Relaxed structures: P41212 TeO2(110) on P-3m1 HfSe2(0001)

1 cell of TeO2(110) on 4 of HfSe2(0001), with [1-10] along [1-100]; the film is strained by −1.2% and −3.7% in the plane and −0.4% along its normal. The learned potential PET-MAD placed the film on the substrate, for up to three pairs of terminations. DFT then relaxed up to 6 Å on each side of the interface, with the rest of the substrate held and the rest of the film rigid, and the same atoms of each slab alone.

The strained slab of P41212 TeO2(110) alone (48 O and 24 Te atoms), relaxed in r2SCAN+rVV10:
72
Lattice="0 6.5034 0 -7.5095 0 0 0 0 34.56" pbc="T T F"
O -3.401 6.15 6.787
Te -4.197 4.227 7.329
Te -2.592 1.211 7.358
O -4.226 2.113 7.547
O -2.696 4.07 8.437
O -5.534 4.689 8.508
O -2.278 0.723 9.164
O -6.911 1.5 9.217
O -0.31 5.516 9.904
Te -0.686 1.02 10.404
O -1.236 3.022 10.377
Te -6.468 4.335 10.479
Te -4.691 1.022 10.646
Te -2.651 4.238 10.572
O -4.125 3.072 10.711
O -5.173 5.585 11.087
O -3.282 0.717 11.884
O -6.07 1.545 11.863
O -7.113 4.65 12.486
O -2.421 3.926 12.632
O -0.497 2.282 13.531
O -1.381 6.303 13.534
Te -0.942 4.29 13.778
Te -2.82 0.998 13.899
Te -6.569 1.082 13.9
Te -4.7 4.296 14.054
O -5.184 2.292 14.344
O -4.21 6.299 14.341
O -3.28 3.839 15.241
O -6.117 4.767 15.237
O -2.361 0.7 15.939
O -7.03 1.377 15.938
O -1.381 3.051 16.899
O -0.497 5.534 16.896
Te -0.942 1.038 17.143
Te -2.82 4.25 17.265
Te -6.569 4.334 17.265
Te -4.7 1.044 17.419
O -4.21 3.047 17.706
O -5.184 5.543 17.709
O -3.28 0.588 18.606
O -6.117 1.516 18.602
O -2.361 3.951 19.304
O -7.03 4.629 19.303
O -0.497 2.282 20.261
O -1.381 6.303 20.264
Te -0.942 4.29 20.509
Te -2.82 0.998 20.63
Te -6.569 1.082 20.63
Te -4.7 4.296 20.784
O -5.184 2.292 21.074
O -4.21 6.299 21.072
O -6.175 4.71 21.927
O -3.364 3.892 22.07
O -7.035 1.302 22.649
O -2.334 0.562 22.673
O -1.389 2.995 23.445
Te -0.944 1.047 23.906
O -0.388 5.487 23.866
Te -6.409 4.324 23.992
Te -4.44 1.04 24.132
Te -2.701 4.236 24.085
O -4.989 5.535 24.239
O -4.05 3.033 24.646
O -3.108 0.544 25.287
O -6.023 1.378 25.402
O -1.794 3.825 26.034
O -6.457 4.438 26.128
O -0.499 6.449 26.947
Te -6.373 0.862 27.202
Te -0.467 4.331 27.23
O -7.228 2.406 27.81

The interface (16 Hf, 48 O, 32 Se and 24 Te atoms), relaxed in r2SCAN+rVV10:
120
Lattice="0 6.5034 0 -7.5095 0 0 0 0 60.48" pbc="T T F"
Se -5.635 1.083 7.451
Se -1.88 1.083 7.451
Se -3.757 4.334 7.451
Se -0.003 4.334 7.451
Hf -5.636 3.245 9.005
Hf -1.881 3.245 9.005
Hf -3.759 6.497 9.005
Hf -0.004 6.497 9.005
Se -3.756 2.17 10.556
Se -0.002 2.17 10.556
Se -5.634 5.422 10.556
Se -1.879 5.422 10.556
Se -5.632 1.084 13.663
Se -1.877 1.084 13.663
Se -3.755 4.336 13.663
Se 0 4.336 13.663
Hf -3.755 0 15.218
Hf 0 0 15.218
Hf -5.632 3.252 15.218
Hf -1.877 3.252 15.218
Se -3.755 2.168 16.773
Se 0 2.168 16.773
Se -5.632 5.419 16.773
Se -1.877 5.419 16.773
Se -5.632 1.084 19.853
Se -1.877 1.084 19.853
Se -3.755 4.336 19.853
Se 0 4.336 19.853
Hf -3.755 0 21.408
Hf 0 0 21.408
Hf -5.632 3.252 21.408
Hf -1.877 3.252 21.408
Se -3.755 2.168 22.963
Se 0 2.168 22.963
Se -5.632 5.419 22.963
Se -1.877 5.419 22.963
Se -5.65 1.066 26.025
Se -1.887 1.051 26.012
Se -3.773 4.311 26.021
Se -0.005 4.3 26.025
Hf -5.636 3.229 27.598
Hf -1.901 3.224 27.564
Hf -3.773 6.489 27.575
Hf -0.013 6.465 27.571
Se -3.748 2.143 29.13
Se -0.023 2.137 29.129
Se -5.647 5.398 29.145
Se -1.901 5.398 29.128
O -5.246 3.249 31.649
Te -5.752 1.643 32.294
Te -0.374 4.181 32.363
O -0.047 2.264 32.697
O -1.94 4.215 33.35
O -6.759 5.074 33.528
O -2.568 0.926 34.228
O -5.383 1.793 34.151
O -4.626 5.819 34.983
O -3.672 3.304 35.258
Te -3.917 1.252 35.403
Te -2.241 4.489 35.463
Te -0.33 1.255 35.643
Te -5.96 4.626 35.553
O -0.822 3.281 35.75
O -7.37 5.785 36.087
O -1.748 0.932 36.865
O -6.467 1.758 36.869
O -5.413 4.952 37.517
O -2.59 4.242 37.567
O -3.586 0.088 38.518
O -4.47 2.571 38.522
Te -4.03 4.584 38.766
Te -2.148 1.288 38.888
Te -5.909 1.372 38.887
Te -0.279 4.578 39.041
O -0.763 0.079 39.332
O -7.299 2.575 39.329
O -1.696 4.107 40.225
O -6.369 5.035 40.228
O -2.609 0.993 40.926
O -5.45 1.671 40.927
O -3.586 3.34 41.883
O -4.47 5.822 41.887
Te -4.03 1.332 42.131
Te -2.148 4.54 42.253
Te -5.909 4.624 42.252
Te -0.279 1.327 42.407
O -0.763 3.331 42.697
O -7.299 5.827 42.694
O -1.696 0.855 43.59
O -6.369 1.783 43.594
O -2.609 4.245 44.291
O -5.45 4.923 44.292
O -3.586 0.088 45.248
O -4.47 2.571 45.252
Te -4.03 4.584 45.496
Te -2.148 1.288 45.618
Te -5.909 1.372 45.617
Te -0.279 4.578 45.772
O -0.763 0.079 46.062
O -7.299 2.575 46.059
O -6.315 4.956 46.923
O -1.633 4.159 47.044
O -2.678 1.012 47.64
O -5.486 1.751 47.641
O -3.63 3.432 48.561
O -4.537 5.91 48.648
Te -4.082 1.424 48.885
Te -2.184 4.607 49.015
Te -5.969 4.726 49.026
Te -0.165 1.478 49.124
O -7.407 5.925 49.182
O -0.871 3.408 49.633
O -6.263 1.798 50.257
O -1.568 0.886 50.424
O -2.905 4.332 51.08
O -5.649 5.162 51.1
O -3.707 0.535 52.027
Te -4.148 5.139 52.198
Te -1.846 1.191 52.307
O -1.201 6.207 53.088

The strained slab of P41212 TeO2(110) alone (48 O and 24 Te atoms), relaxed in r2SCAN+rVV10:
72
Lattice="0 6.5034 0 -7.5095 0 0 0 0 35.84" pbc="T T F"
O -5.007 2.834 7.051
Te -5.666 1.403 7.895
Te -0.422 3.993 7.992
O -7.483 2.102 8.201
O -1.913 3.995 9.081
O -6.689 4.817 9.075
O -5.31 1.759 9.745
O -2.522 0.859 9.9
O -4.632 5.732 10.537
Te -3.916 1.157 11.034
O -3.656 3.213 11.02
Te -2.217 4.402 11.165
Te -5.93 4.533 11.17
Te -0.324 1.201 11.292
O -0.803 3.212 11.518
O -7.359 5.707 11.62
O -1.716 0.834 12.527
O -6.437 1.659 12.515
O -5.38 4.923 13.128
O -2.558 4.214 13.254
O -3.584 0.053 14.169
O -4.467 2.536 14.172
Te -4.028 4.549 14.417
Te -5.907 1.337 14.538
Te -2.146 1.253 14.538
Te -0.277 4.543 14.692
O -0.761 0.044 14.982
O -7.297 2.54 14.98
O -1.694 4.072 15.876
O -6.367 5 15.879
O -2.607 0.958 16.576
O -5.447 1.636 16.577
O -3.584 3.305 17.534
O -4.467 5.787 17.537
Te -4.028 1.297 17.782
Te -2.146 4.505 17.903
Te -5.907 4.589 17.903
Te -0.277 1.292 18.057
O -0.761 3.296 18.347
O -7.297 5.792 18.345
O -1.694 0.82 19.241
O -6.367 1.748 19.244
O -2.607 4.21 19.941
O -5.447 4.887 19.942
O -3.584 0.053 20.899
O -4.467 2.536 20.902
Te -4.028 4.549 21.147
Te -5.907 1.337 21.268
Te -2.146 1.253 21.268
Te -0.277 4.543 21.422
O -0.761 0.044 21.712
O -7.297 2.54 21.71
O -6.313 4.921 22.573
O -1.631 4.124 22.695
O -2.676 0.977 23.291
O -5.484 1.716 23.292
O -3.628 3.397 24.211
O -4.535 5.875 24.299
Te -4.08 1.389 24.536
Te -2.182 4.572 24.665
Te -5.967 4.691 24.677
Te -0.163 1.443 24.775
O -7.405 5.89 24.832
O -0.869 3.373 25.283
O -6.261 1.762 25.907
O -1.566 0.851 26.075
O -2.903 4.296 26.731
O -5.647 5.127 26.751
O -3.705 0.5 27.678
Te -4.146 5.104 27.848
Te -1.844 1.156 27.958
O -1.199 6.172 28.738
